Relaxed structures: amorphous SiO2/HfO2 with an oxide layer of 50% Dy and 50% Zr

Each slab has the added oxide between SiO2 below and HfO2 above. Learned potentials melted, quenched and relaxed it. DFT then relaxed only its middle, for up to 12 steps.

A slab (Dy4Hf24O110Si24Zr4), relaxed in r2SCAN:
166
Lattice="10.5 0 0 0 10.5 0 0 0 29" pbc="T T F"
O 8.393 4.509 5.026
O 8.244 7.063 5.016
O 7.973 9.884 5.101
O 0.347 5.81 5.237
O 7.394 2.097 5.369
O 5.726 4.216 5.501
O 3.001 4.612 5.53
Si 9.213 5.822 5.553
O 9.852 1.128 5.705
Si 7.237 3.66 5.805
Si 8.248 0.815 5.877
O 0.649 3.451 5.948
Si 8.273 8.459 5.858
Si 1.443 4.853 6.041
O 4.195 2.248 6.138
Si 4.308 3.884 6.225
O 9.821 8.393 6.294
Si 0.405 1.994 6.585
O 1.873 1.411 6.835
O 1.326 9.439 7.104
Si 3.43 1.327 7.225
O 9.158 5.789 7.179
O 7.431 8.527 7.273
O 3.8 10.243 7.33
O 7.784 0.582 7.431
O 7.485 3.846 7.418
O 1.698 5.361 7.571
Si 0.031 8.687 7.697
O 4.382 4.26 7.829
O 3.086 7.684 7.892
O 10.147 2.132 7.98
Si 2.68 9.255 7.952
Si 8.338 4.94 8.276
Si 7.905 9.722 8.312
Si 1.965 6.646 8.511
O 0.535 7.417 8.568
O 9.495 9.501 8.641
O 3.798 1.893 8.697
Si 4.463 3.305 9.136
O 7.602 6.066 9.177
O 9.112 4.05 9.381
O 6.797 9.908 9.418
Si 10.024 2.734 9.5
O 2.399 9.725 9.486
O 5.903 3.327 9.867
O 2.084 5.948 9.975
O 0.888 3.37 10.161
O 3.457 3.843 10.234
O 9.346 1.571 10.489
Si 2.037 4.441 10.595
Si 7.524 6.56 10.745
O 6.431 7.785 10.767
Si 6.152 9.366 10.799
O 4.587 9.673 10.924
Si 2.992 10.121 10.965
O 2.993 1.182 11.377
Si 6.299 3.75 11.422
O 8.865 7.171 11.384
O 6.897 5.254 11.517
Si 8.269 1.329 11.712
O 7.124 10.49 11.721
O 7.466 2.689 11.859
O 2.062 9.349 12.066
O 2.232 4.404 12.255
O 5.064 3.484 12.383
O 1.224 6.627 12.489
Dy 10.44 8.145 12.486
O 3.849 6.569 12.826
Zr 3.408 2.471 12.902
O 8.89 0.841 13.14
Si 2.421 5.84 13.137
O 5.867 8.598 13.175
O 4.322 0.969 13.82
Si 4.85 7.449 13.786
O 1.594 1.634 13.882
Hf 7.144 9.997 13.855
Dy 2.598 10.104 14.167
O 8.459 8.785 14.543
O 5.743 6.382 14.585
O 0.366 9.678 14.561
O 2.192 5.455 14.701
O 10.343 7.192 14.668
O 3.857 8.318 14.768
Zr 10.354 1.381 14.852
O 3.783 3.231 14.868
O 9.71 3.166 15.218
O 6.086 0.01 15.324
Si 9.885 8.582 15.31
Dy 10.473 5.252 15.69
Hf 4.872 1.7 15.812
O 6.439 2.92 15.907
O 8.305 5.064 15.929
O 8.669 0.903 16.026
O 3.202 0.29 16.238
Zr 3.145 4.43 16.311
Zr 6.571 5.843 16.295
Dy 4.815 9.174 16.586
Hf 8.213 3.045 16.718
O 1.346 3.748 16.835
O 0.578 0.988 16.899
O 9.87 8.767 16.916
O 6.563 7.72 16.987
O 4.801 5.253 17.07
O 3.794 2.674 17.416
O 0.681 6.288 17.476
O 5.411 0.586 17.634
Hf 9.357 0.165 17.831
Hf 2.27 1.368 17.933
O 9.508 4.046 18.144
O 6.954 4.423 18.166
O 4.456 8.033 18.347
O 8.167 1.719 18.431
O 8.485 6.822 18.525
O 2.938 4.836 18.68
Hf 10.399 7.596 18.744
O 7.801 9.636 18.693
Hf 1.009 4.374 18.761
Hf 4.87 4.419 19.035
Hf 6.697 7.901 19.001
O 2.785 10.383 19.092
Hf 6.496 0.808 19.184
O 0.029 9.799 19.325
O 1.282 2.492 19.453
Hf 8.373 5.016 19.51
O 5.637 2.617 19.707
O 5.622 6.164 19.704
O 1.762 7.506 19.769
Hf 3.375 8.657 19.756
O 10.4 5.758 19.889
O 5.73 9.504 20.081
O 7.617 6.948 20.803
O 9.902 7.992 21.002
O 9.281 3.86 21.107
O 4.253 4.384 21.298
O 6.884 1.003 21.407
O 9.591 1.107 21.436
O 6.781 4.449 21.417
O 4.32 7.854 21.422
Hf 0.178 9.914 21.372
O 4.27 1.005 21.458
O 1.499 4.477 21.641
Hf 0.829 6.473 21.624
Hf 5.76 2.731 21.794
Hf 5.866 6.264 21.824
Hf 0.428 2.675 21.901
O 1.571 0.818 21.965
Hf 5.667 9.944 22.136
O 1.592 8.422 22.171
Hf 8.442 7.686 22.495
O 6.466 8.212 22.625
Hf 8.353 4.378 22.819
O 9.745 6.11 22.831
Hf 3.047 4.48 22.943
O 9.181 9.585 22.934
Hf 8.221 1.064 22.972
Hf 3.146 1.2 23.104
Hf 3.287 7.827 23.08
O 4.393 2.801 23.334
O 7.114 2.816 23.302
O 4.472 6.092 23.343
O 7.315 6.051 23.321
O 2.017 6.235 23.385
O 9.589 2.734 23.453
O 1.916 2.81 23.506
O 3.848 9.781 23.529
O 6.604 0.121 23.711

A slab (Dy4Hf24O110Si24Zr4), relaxed in r2SCAN:
166
Lattice="10.5 0 0 0 10.5 0 0 0 29" pbc="T T F"
O 4.413 2.258 5.219
O 3.94 5.146 5.269
O 2.058 3.404 5.408
O 4.41 7.723 5.523
O 5.436 10.142 5.61
O 2.868 0.084 5.68
O 1.858 6.798 5.678
O 9.622 7.086 5.727
Si 3.628 3.621 5.753
O 0.536 1.276 5.917
O 7.02 7.79 5.885
Si 4.308 0.776 5.968
Si 3.434 6.524 6.005
O 0.703 9.109 6.097
O 10.113 3.799 6.249
Si 5.616 8.594 6.174
Si 0.883 2.815 6.337
O 7.891 5.193 6.358
Si 0.564 7.515 6.355
Si 1.424 10.497 6.416
Si 8.194 6.815 6.479
Si 8.693 3.921 7.022
O 8.135 2.381 7.07
O 3.928 3.719 7.342
O 4.317 1.161 7.559
O 3.536 6.479 7.615
O 5.439 8.671 7.791
O 1.507 2.741 7.853
O 1.609 0.13 8.038
O 0.491 7.145 7.951
O 6.822 0.281 8.087
O 8.406 7.182 8.059
Si 4.563 2.6 8.296
Si 7.302 1.797 8.354
O 6.127 2.892 8.394
O 8.848 4.271 8.583
Si 1.221 1.483 8.84
Si 6.03 9.64 8.941
Si 9.74 7.282 8.998
O 10.125 1.484 9.073
Si 3.72 6.425 9.212
O 5.326 6.315 9.546
O 3.07 7.867 9.678
O 4.041 2.629 9.794
O 9.741 8.688 9.782
O 7.75 1.872 9.885
O 7.234 9.213 9.997
O 4.932 10.28 9.971
Si 8.927 4.652 10.13
O 9.769 6.057 10.113
O 2.996 5.307 10.17
O 1.768 1.599 10.358
Si 9.254 1.785 10.401
O 7.429 4.902 10.656
Si 8.663 9.365 10.82
O 9.573 3.329 10.928
Si 6.074 5.756 10.896
Si 3.108 2.222 10.994
Si 2.705 8.235 11.193
O 9.275 0.392 11.257
O 1.515 9.174 11.626
Si 4.809 10.297 11.603
O 4.998 4.817 11.652
Si 3.389 5.153 11.851
O 6.414 6.955 11.882
O 4.042 8.892 11.936
O 3.717 1.05 11.96
O 2.812 3.474 11.98
O 2.801 6.822 12.085
O 8.601 8.587 12.205
O 6.037 10.474 12.564
Dy 1.366 0.04 13.334
Zr 7.366 7.64 13.462
O 3.432 5.143 13.578
Hf 3.508 7.684 13.985
Hf 3.485 3.179 14.177
O 5.444 8.18 14.226
O 9.309 6.734 14.334
O 10.315 9.329 14.32
O 1.912 2.019 14.42
O 2.839 9.484 14.35
Dy 6.083 0.193 14.714
O 8.125 1.019 14.707
O 1.503 7.217 14.705
Si 10.493 7.761 14.745
O 5.147 2.331 14.911
O 6.843 6.144 14.878
O 7.59 8.931 15.122
O 9.847 3.827 15.775
Zr 8.428 5.488 15.956
O 3.785 7.302 15.958
Zr 8.548 2.295 16.128
O 3.276 3.683 16.092
Hf 9.064 9.895 16.074
Hf 5.882 7.499 16.265
O 10.253 1.051 16.352
O 7.162 3.786 16.384
O 10.355 8.025 16.393
Dy 1.237 2.694 16.554
O 5.497 9.555 16.576
Hf 5.154 3.444 16.832
Hf 1.997 7.738 16.817
O 5.348 5.544 17.14
O 7.742 7.056 17.124
O 7.672 0.707 17.162
O 1.788 5.887 17.307
O 4.659 1.523 17.762
O 9.209 5.276 17.88
O 3.051 9.164 17.886
O 1.908 1.16 18.148
O 9.024 9.408 18.083
Zr 5.046 9.867 18.425
O 8.869 2.545 18.529
O 5.459 7.835 18.52
Dy 9.26 7.406 18.735
O 1.919 3.6 18.752
O 4.737 3.774 18.834
O 0.982 7.985 18.795
Hf 8.518 0.588 19.047
Hf 5.275 5.88 19.078
Hf 3.386 2.208 19.152
Hf 1.685 5.497 19.171
Hf 1.681 9.953 19.227
Hf 8.747 4.257 19.444
O 6.75 0.087 19.752
O 7.1 5.346 19.808
O 3.505 0.228 19.894
O 10.403 0.19 19.888
O 3.455 5.869 19.89
O 10.319 5.469 19.96
O 1.692 1.735 21.512
O 5.193 1.733 21.51
O 8.693 1.733 21.51
O 1.692 6.986 21.52
O 5.191 6.984 21.515
O 8.697 6.983 21.518
O 1.694 4.46 21.712
O 5.193 4.459 21.711
O 8.696 4.458 21.71
O 1.695 9.708 21.709
O 5.195 9.707 21.707
O 8.698 9.706 21.71
Hf 3.445 0.323 21.995
Hf 6.947 0.321 21.994
Hf 10.446 0.323 21.997
Hf 3.444 5.574 22.003
Hf 6.945 5.572 22.001
Hf 10.445 5.574 22.004
Hf 1.693 2.986 23.098
Hf 5.194 2.984 23.096
Hf 8.695 2.984 23.096
Hf 1.694 8.239 23.102
Hf 5.195 8.237 23.099
Hf 8.697 8.236 23.101
O 3.446 1.692 23.466
O 6.944 1.692 23.464
O 10.442 1.69 23.469
O 3.443 4.132 23.526
O 6.944 4.132 23.524
O 10.444 4.131 23.526
O 3.45 6.943 23.475
O 6.942 6.944 23.47
O 10.443 6.941 23.478
O 3.444 9.385 23.522
O 6.946 9.384 23.521
O 10.447 9.383 23.526

A slab (Dy4Hf24O110Si24Zr4), relaxed in r2SCAN:
166
Lattice="10.5 0 0 0 10.5 0 0 0 29" pbc="T T F"
O 0.461 9.756 5.033
O 0.655 1.933 5.138
O 9.621 7.134 5.228
O 3.019 0.403 5.466
O 9.746 4.379 5.532
Si 1.363 0.512 5.642
Si 9.87 8.713 5.727
O 8.379 9.39 5.716
Si 10.28 2.947 6.123
O 5.738 10.232 6.146
Si 9.252 5.818 6.176
Si 4.124 10.233 6.523
O 7.651 5.815 6.581
O 3.642 8.702 6.584
O 8.962 2.128 6.661
O 4.944 6.432 6.66
Si 7.14 9.61 6.774
O 2.16 6.698 7.122
O 0.056 8.493 7.179
O 1.25 0.537 7.259
Si 3.674 7.267 7.295
O 0.745 3.134 7.439
Si 6.43 6.566 7.374
O 6.796 8.162 7.437
O 10.139 5.967 7.532
Si 0.728 7.141 7.775
O 7.773 0.113 7.887
O 4.055 0.388 8.017
Si 8.644 1.46 8.113
Si 0.999 1.764 8.295
O 10.067 1.341 8.901
O 6.143 5.999 8.896
O 3.961 7.389 8.89
O 2.19 1.786 9.348
O 7.785 2.194 9.303
Si 3.701 1.162 9.4
O 0.841 7.24 9.399
O 4.626 2.443 9.789
Si 4.816 6.335 9.778
O 3.943 4.992 9.984
O 9.152 8.299 10.341
Si 10.208 7.067 10.539
O 3.856 0.081 10.58
O 9.594 5.553 10.56
Si 4.452 3.704 10.834
Si 8.083 1.848 10.873
O 6.883 9.418 11.031
O 8.983 0.468 11.076
O 5.213 7.026 11.18
Si 8.45 9.438 11.27
O 0.776 3.696 11.497
O 8.726 3.166 11.57
O 5.737 4.078 11.691
Si 9.797 4.371 11.675
O 6.766 1.535 11.766
Zr 5.359 10.414 11.835
O 3.329 3.296 11.95
O 0.294 7.289 12.049
Si 1.858 3.129 12.557
Si 4.892 7.274 12.734
O 1.728 1.516 12.808
O 8.86 9.04 12.85
O 4.95 8.881 13.044
O 9.707 5.002 13.16
Si 10.286 8.312 13.201
O 0.888 9.477 13.152
O 3.497 6.788 13.354
O 5.061 1.091 13.488
Dy 6.231 2.997 13.456
O 6.14 6.604 13.606
Si 1.501 0.29 13.844
O 1.684 3.871 14.002
O 2.877 10.235 14.498
O 10.254 7.549 14.642
O 8.023 2.547 14.715
Zr 0.276 5.398 14.778
O 0.501 0.864 14.991
Si 6.211 6.356 15.19
Dy 3.129 7.839 15.163
Hf 4.595 0.587 15.334
Dy 8.79 0.644 15.374
O 6.758 4.832 15.439
O 4.964 2.658 15.466
O 10.45 3.768 15.944
O 4.772 6.19 15.924
O 1.734 6.332 15.872
O 7.034 7.673 15.88
O 4.737 9.085 15.906
O 6.712 10.442 15.896
Dy 1.716 2.599 15.984
O 9.135 5.744 16.14
Hf 8.424 3.73 16.255
Si 6.226 8.997 16.504
O 3.169 1.005 16.739
Zr 4.991 4.111 16.822
O 2.972 4.212 16.758
Hf 9.499 7.605 16.853
O 9.426 9.652 16.94
O 9.04 1.879 17.177
O 6.988 3.493 17.699
O 3.398 7.746 17.715
Hf 2.464 5.947 17.777
O 0.609 7.386 17.996
O 6.137 8.908 18.121
O 1.052 2.116 18.206
O 4.429 2.652 18.374
O 8.242 7.391 18.431
Hf 9.95 0.575 18.509
Hf 3.007 1.052 18.72
O 4.31 5.354 18.701
O 1.332 10.176 18.955
O 7.777 0.548 19.134
O 1.434 5.029 19.198
O 9.201 4.309 19.346
Hf 4.418 8.164 19.351
O 4.083 10.069 19.403
Hf 7.711 2.688 19.472
Hf 7.653 9.117 19.687
O 9.587 9.432 19.724
Hf 0.742 3.365 19.804
Zr 0.859 8.336 19.772
Hf 8.111 5.907 19.856
Hf 4.704 3.784 19.958
O 6.571 4.611 20.001
O 9.677 1.947 20.19
O 2.635 2.408 20.304
O 2.677 7.487 20.279
O 6.307 7.507 20.296
O 6.035 2.178 20.387
O 9.716 7.027 20.454
O 0.907 3.385 21.964
O 4.404 3.386 21.961
O 7.905 3.387 21.962
O 0.909 8.638 21.958
O 4.407 8.636 21.959
O 7.909 8.638 21.958
O 0.906 0.858 22.158
O 4.406 0.859 22.154
O 7.908 0.861 22.156
O 0.903 6.109 22.158
O 4.407 6.11 22.157
O 7.904 6.109 22.156
Hf 2.656 1.973 22.446
Hf 6.157 1.974 22.443
Hf 9.658 1.974 22.447
Hf 2.655 7.223 22.442
Hf 6.156 7.225 22.443
Hf 9.654 7.223 22.444
Hf 0.905 4.637 23.548
Hf 4.405 4.637 23.546
Hf 7.903 4.637 23.546
Hf 0.906 9.885 23.545
Hf 4.406 9.887 23.544
Hf 7.907 9.888 23.544
O 2.656 3.341 23.919
O 6.155 3.341 23.916
O 9.657 3.342 23.919
O 2.655 8.591 23.913
O 6.158 8.593 23.914
O 9.656 8.592 23.915
O 2.657 0.532 23.971
O 6.155 0.533 23.968
O 9.655 0.534 23.973
O 2.655 5.783 23.969
O 6.155 5.783 23.971
O 9.652 5.783 23.972

A slab (Dy4Hf24O110Si24Zr4), relaxed in r2SCAN:
166
Lattice="10.5 0 0 0 10.5 0 0 0 29" pbc="T T F"
O 3.448 8.718 5.046
O 0.634 7.739 5.201
O 6.03 9.548 5.176
O 8.596 8.468 5.535
O 4.009 0.845 5.643
O 7.993 0.663 5.808
Si 2.166 7.961 5.772
Si 4.506 9.771 5.758
O 9.42 3.087 5.926
Si 7.485 9.611 5.949
O 9.349 5.873 6.018
O 2.666 6.396 5.998
O 3.148 3.468 6.11
Si 9.773 7.464 6.091
O 10.472 0.589 6.192
Si 9.185 1.55 6.486
Si 3.411 1.947 6.705
Si 9.834 4.478 6.731
Si 2.521 4.906 6.707
O 0.948 4.583 6.88
O 1.863 9.152 6.887
Si 1.078 0.036 7.248
O 2.069 1.305 7.364
O 4.611 9.432 7.355
O 7.209 9.273 7.512
O 10.144 7.732 7.668
O 4.399 2.02 8.003
O 8.902 1.745 8.086
O 3.348 5.159 8.064
O 9.188 4.302 8.22
Si 5.838 8.989 8.31
O 0.243 10.16 8.588
O 5.655 7.423 8.698
O 6.718 3.199 8.757
Si 8.362 3.059 8.904
Si 10.258 8.639 9.049
Si 5.273 2.58 9.224
Si 3.638 4.93 9.639
O 6.292 9.716 9.689
O 0.963 7.93 9.918
O 8.847 8.694 9.942
O 4.099 3.44 9.956
O 2.285 5.524 10.277
O 4.972 5.628 10.297
Si 5.154 7.218 10.273
O 5.638 1.545 10.391
O 8.788 2.972 10.446
O 3.594 7.756 10.618
Si 2.071 7.061 10.75
Si 7.391 9.013 10.685
O 6.47 7.697 11.144
Si 4.917 1.202 11.774
O 3.348 1.588 11.847
Si 9.072 3.538 11.945
O 10.441 4.451 11.941
O 7.656 9.975 11.966
O 4.855 10.084 11.971
O 1.383 6.805 12.225
O 7.85 4.382 12.52
O 1.114 1.249 12.866
O 9.318 2.236 12.91
Si 0.478 5.598 12.943
O 5.625 2.024 12.995
O 4.014 5.421 13.082
Si 2.63 1.295 13.251
Dy 5.85 4.409 13.257
Si 4.407 9.478 13.406
Si 8.05 10.053 13.544
O 9.748 10.147 13.527
O 4.312 7.914 13.634
Si 10.272 1.223 13.65
O 9.724 6.3 13.691
O 2.988 10.229 13.818
O 1.448 5.012 14.103
O 7.944 8.61 14.217
O 3.071 2.304 14.377
O 5.618 9.93 14.381
Zr 3.11 6.311 14.469
O 7.718 0.748 14.556
O 6.586 6.051 14.617
Hf 9.929 8.08 14.647
O 1.508 7.85 14.766
Zr 5.906 1.566 15.038
O 0.099 1.584 15.155
O 6.608 3.481 15.156
Dy 6.101 7.987 15.431
Zr 8.195 5.089 15.455
Dy 1.539 3.4 15.66
O 3.5 4.715 15.882
O 9.905 4.168 15.973
O 8.955 7.079 16.132
O 4.523 0.768 16.222
O 3.857 7.665 16.173
Zr 2.273 9.156 16.221
O 10.413 9.244 16.219
Dy 10.038 0.784 17.193
O 7.88 4.954 17.425
O 1.677 0.201 17.461
Hf 4.554 4.324 17.525
O 6.174 8.803 17.53
O 5.809 2.546 17.644
O 5.669 6.042 17.639
O 0.671 2.7 17.662
O 1.555 8.017 17.714
Hf 9.872 7.894 17.842
O 0.058 5.933 18.048
O 8.606 2.202 18.14
O 3.303 2.771 18.12
Hf 9.683 4.071 18.112
O 3.706 9.473 18.055
Hf 4.433 0.98 18.156
Hf 4.346 7.539 18.278
O 8.869 9.709 18.318
O 3.267 5.61 18.438
O 8.261 7.396 19.064
Hf 7.057 5.809 19.219
Hf 7.163 9.182 19.176
Hf 1.726 2.253 19.349
Hf 7.068 2.612 19.282
Hf 1.602 6.21 19.347
Hf 1.999 9.529 19.343
O 6.082 0.651 19.513
O 0.502 0.679 19.74
O 5.683 4.198 19.669
O 8.333 4.249 19.721
O 3.132 0.763 19.761
O 0.758 4.167 19.76
O 5.783 7.615 19.794
O 3.006 7.748 19.812
O 0.382 7.906 19.799
O 1.662 2.465 21.425
O 6.912 2.455 21.426
O 1.664 5.953 21.42
O 6.913 5.957 21.423
O 1.664 9.456 21.424
O 6.914 9.451 21.425
O 4.386 2.454 21.619
O 9.635 2.459 21.616
O 4.388 5.954 21.616
O 9.638 5.957 21.613
O 4.388 9.453 21.616
O 9.64 9.46 21.619
Hf 0.252 0.71 21.909
Hf 5.503 0.704 21.91
Hf 0.255 4.208 21.906
Hf 5.503 4.206 21.909
Hf 0.255 7.706 21.904
Hf 5.506 7.704 21.909
Hf 2.918 2.456 23.007
Hf 8.168 2.456 23.009
Hf 2.919 5.954 23.005
Hf 8.171 5.955 23.006
Hf 2.919 9.453 23.007
Hf 8.17 9.454 23.008
O 1.626 0.712 23.378
O 4.066 0.702 23.432
O 6.875 0.705 23.379
O 9.316 0.707 23.434
O 1.627 4.212 23.382
O 4.068 4.205 23.433
O 6.878 4.208 23.379
O 9.319 4.207 23.432
O 1.628 7.705 23.376
O 4.068 7.704 23.433
O 6.878 7.706 23.383
O 9.32 7.705 23.429

A slab (Dy4Hf24O110Si24Zr4), relaxed in r2SCAN:
166
Lattice="10.5 0 0 0 10.5 0 0 0 29" pbc="T T F"
O 6.463 9.793 5.23
O 0.962 0.732 5.284
O 8.982 10.395 5.291
O 3.79 0.089 5.512
O 9.45 2.54 5.532
O 8.366 7.775 5.468
O 7.145 3.904 5.611
O 9.337 5.275 5.841
Si 7.912 9.303 5.809
Si 9.97 1.032 5.891
O 4.889 5.607 5.914
O 4.597 8.189 5.958
Si 2.286 0.317 6.148
Si 5.062 9.721 6.068
O 4.737 3.018 6.154
Si 8.681 3.822 6.179
Si 5.747 4.28 6.346
Si 9.066 6.73 6.523
Si 4.341 6.861 6.819
O 0.046 7.358 6.853
O 1.889 9.407 6.859
O 2.49 1.681 7.021
O 2.732 6.909 7.164
Si 3.699 2.698 7.344
Si 1.471 7.931 7.417
O 7.829 9.237 7.443
O 9.979 0.842 7.507
O 5.452 10.163 7.607
O 8.748 3.639 7.799
O 8.011 6.479 7.783
O 3.157 4.156 7.884
O 6.177 4.528 7.897
O 5.326 6.929 8.129
O 0.675 4.201 8.523
Si 6.609 5.971 8.503
Si 6.807 9.943 8.497
O 4.516 2.015 8.563
O 7.627 0.75 8.982
Si 9.311 0.829 9.015
O 1.454 8.098 9.031
Si 9.729 3.721 9.078
Si 2.193 4.389 9.159
O 9.74 2.241 9.7
O 6.491 8.933 9.762
O 2.403 5.823 9.936
O 9.72 10.106 9.946
Si 4.128 2.307 10.142
O 6.572 5.773 10.076
O 2.783 3.293 10.209
O 9.31 4.777 10.217
Si 2.317 7.435 10.207
O 3.847 8.056 10.37
O 5.48 2.808 10.8
Si 5.309 8.545 10.876
O 3.606 1.028 11.026
O 8.805 7.35 10.953
Si 9.115 5.861 11.4
Dy 8.485 9.415 11.469
O 1.559 7.714 11.604
Si 6.364 5.867 11.669
O 5.413 9.876 11.752
O 5.961 7.439 11.89
O 8.198 1.244 12.107
O 7.792 5.292 12.251
Si 4.308 0.433 12.366
O 5.299 4.963 12.434
O 10.398 5.866 12.412
Dy 6.606 2.843 12.542
Si 0.623 7.259 12.868
O 9.97 8.364 13.288
O 5.131 1.437 13.351
Dy 3.43 5.628 13.439
O 3.409 10.158 13.429
Si 8.739 1.086 13.637
O 10.311 0.89 13.907
O 8.176 10.018 13.91
O 1.664 6.986 14.042
O 7.956 2.266 14.427
O 2.688 4.047 14.406
Si 8.991 8.774 14.626
O 7.88 7.672 14.901
O 4.114 6.791 15.098
Hf 4.136 0.327 15.244
O 2.529 1.558 15.497
Hf 0.881 0.437 15.57
O 6.481 5.191 15.57
Zr 6.098 7.101 15.749
O 2.285 9.399 15.654
O 9.959 9.235 15.84
Hf 2.356 7.452 16.036
O 5.212 9.294 16.031
O 5.291 1.882 16.062
Zr 1.861 3.557 16.102
O 0.157 2.289 16.215
Dy 7.155 3.316 16.208
O 1.217 5.548 16.302
O 3.284 3.541 17.613
O 6.339 7.509 17.638
O 0.874 0.297 17.701
O 8.812 3.945 17.695
O 1.038 7.579 17.677
O 3.572 7.615 17.713
O 3.597 0.289 17.769
O 8.89 0.329 17.915
O 9.029 7.321 17.904
Hf 4.715 2.067 17.99
Zr 10.385 5.7 17.974
O 0.812 3.801 18.122
Hf 10.18 2.07 18.24
Zr 5.048 9.149 18.16
Hf 10.166 9.077 18.155
O 6.323 3.185 18.275
O 6.019 0.544 18.474
Hf 2.293 0.293 19.396
Hf 7.561 7.241 19.372
Hf 2.453 7.361 19.406
Hf 7.661 0.191 19.482
Hf 2.385 3.951 19.469
Hf 7.673 4.076 19.463
O 1.17 5.763 19.503
O 6.504 5.622 19.573
O 1.166 9.11 19.617
O 1.117 1.944 19.665
O 6.491 8.961 19.66
O 8.724 2.116 19.826
O 9.067 5.583 19.845
O 3.716 2.141 19.858
O 3.58 5.575 19.901
O 3.732 9.12 19.869
O 9.005 9.094 19.861
O 7.811 0.355 21.537
O 7.811 3.851 21.537
O 7.813 7.349 21.534
O 2.558 0.349 21.551
O 2.559 3.838 21.558
O 2.561 7.337 21.55
O 5.082 0.351 21.734
O 10.336 0.351 21.746
O 5.084 3.849 21.74
O 10.337 3.849 21.749
O 5.085 7.347 21.73
O 10.339 7.351 21.741
Hf 3.964 2.099 22.036
Hf 9.22 2.101 22.028
Hf 3.966 5.597 22.035
Hf 9.222 5.601 22.024
Hf 3.968 9.097 22.028
Hf 9.223 9.101 22.026
Hf 1.304 0.347 23.137
Hf 6.552 0.351 23.119
Hf 1.302 3.846 23.142
Hf 6.555 3.851 23.122
Hf 1.304 7.346 23.135
Hf 6.555 7.35 23.116
O 2.595 2.091 23.515
O 7.842 2.104 23.494
O 2.594 5.595 23.51
O 7.843 5.605 23.488
O 2.595 9.092 23.498
O 5.404 9.101 23.549
O 7.842 9.101 23.486
O 0.152 2.098 23.566
O 5.403 2.101 23.556
O 0.151 5.601 23.562
O 5.404 5.604 23.556
O 0.152 9.098 23.563
